Relaxed surfaces of TiNbS4 (P-3m1)

Miller indices refer to the conventional cell with roughly a = 3.4 Å, c = 11.7 Å. A slab's termination, or an adsorbate's site, needn't be the most stable one. Unless it was free, the lattice is the bulk crystal's, which may come from another functional.

A (0001) slab (1 Nb, 4 S and 1 Ti atoms), relaxed in r2SCAN+rVV10 with the first 2 atoms held:
6
Lattice="3.3911 0 0 -1.6955 2.9368 0 0 0 23.539" pbc="T T F"
S 0 1.958 10.219
S 1.696 0.979 13.108
S 1.696 0.979 7.388
Ti 0 0 8.802
Nb 0 0 14.622
S 0 1.958 16.146
